Relaxed crystal structures

LiTiO2 (I41/a), relaxed in r2SCAN+U:
{"group": "I4_1/a", "origin": 2, "cell": {"a": 5.974, "c": 8.509}, "sites": [["Li", "8c", 0, 0, 0], ["Ti", "8d", 0, 0, 0.5], ["O", "16f", 0.0105, 0.5167, 0.2531]]}

CsTiO2 (I-4), relaxed in r2SCAN+U:
{"group": "I-4", "cell": {"a": 6.198, "c": 8.107}, "sites": [["Cs", "2b", 0, 0, 0.5], ["Cs", "2d", 0, 0.5, 0.75], ["Ti", "2a", 0, 0, 0], ["Ti", "2c", 0, 0.5, 0.25], ["O", "8g", 0.083, 0.2661, 0.1069]]}

Ti3O4 (I41/a), relaxed in r2SCAN+U:
{"group": "I4_1/a", "origin": 2, "cell": {"a": 6.091, "c": 8.929}, "sites": [["Ti", "4a", 0, 0.25, 0.125], ["Ti", "8d", 0, 0, 0.5], ["O", "16f", 0.0133, 0.5228, 0.2635]]}

KTiO2 (I-4), relaxed in r2SCAN+U:
{"group": "I-4", "cell": {"a": 5.899, "c": 7.51}, "sites": [["K", "2b", 0, 0, 0.5], ["K", "2d", 0, 0.5, 0.75], ["Ti", "2a", 0, 0, 0], ["Ti", "2c", 0, 0.5, 0.25], ["O", "8g", 0.1335, 0.2701, 0.1]]}

CsTiO2 (P1), relaxed in HSE06:
{"group": "P1", "cell": {"a": 6.048, "b": 6.13, "c": 8.464, "alpha": 89.24, "beta": 88.93, "gamma": 87.54}, "sites": [["Cs", "1a", 0, 0, 0], ["Cs", "1a", 0.0083, 0.4969, 0.7359], ["Cs", "1a", 0.5085, 0.8815, 0.2569], ["Cs", "1a", 0.5211, 0.3722, 0.5013], ["Ti", "1a", 0.0067, 0.9678, 0.4865], ["Ti", "1a", 0.0488, 0.4707, 0.2163], ["Ti", "1a", 0.5024, 0.9, 0.7551], ["Ti", "1a", 0.5032, 0.4079, 0.0064], ["O", "1a", 0.0215, 0.7511, 0.34], ["O", "1a", 0.2533, 0.94, 0.608], ["O", "1a", 0.3329, 0.3267, 0.1864], ["O", "1a", 0.485, 0.1379, 0.8924], ["O", "1a", 0.5225, 0.6111, 0.8229], ["O", "1a", 0.7616, 0.9363, 0.6129], ["O", "1a", 0.7782, 0.471, 0.1015], ["O", "1a", 0.9841, 0.2353, 0.3981]]}
